Relaxed structures from a DFT study of the gas-phase oxidative addition Ru(PhEt) + Si2H6 → Ru(PhEt)(SiH3)2; PhEt: ethylbenzene

They can include metastable forms and fragments. Learned potentials proposed many of the starting structures.

A free molecule (8 C, 16 H, 1 Ru and 2 Si atoms, triplet), relaxed in ωB97X-D3(BJ):
27
pbc="F F F"
Ru -0.251 0.997 0.974
C 0.971 -1.915 -1.682
H 0.389 -2.82 -1.446
H 1.585 -1.661 -0.804
H 1.651 -2.171 -2.509
C 0.077 -0.744 -2.081
H 0.696 0.088 -2.45
H -0.577 -1.035 -2.923
C -0.809 -0.205 -0.981
C -1.183 -0.976 0.138
H -0.794 -1.987 0.26
C -1.994 -0.422 1.166
H -2.234 -1.024 2.044
C -2.564 0.873 1.01
H -3.235 1.274 1.773
C -2.203 1.655 -0.102
H -2.594 2.668 -0.211
C -1.269 1.148 -1.045
H -0.949 1.775 -1.88
Si 1.953 1.387 0.163
H 2.957 0.279 0.182
H 2.624 2.55 0.817
H 1.865 1.754 -1.292
Si 1.26 -0.134 2.405
H 0.507 -0.237 3.704
H 2.59 0.429 2.785
H 1.532 -1.544 1.985
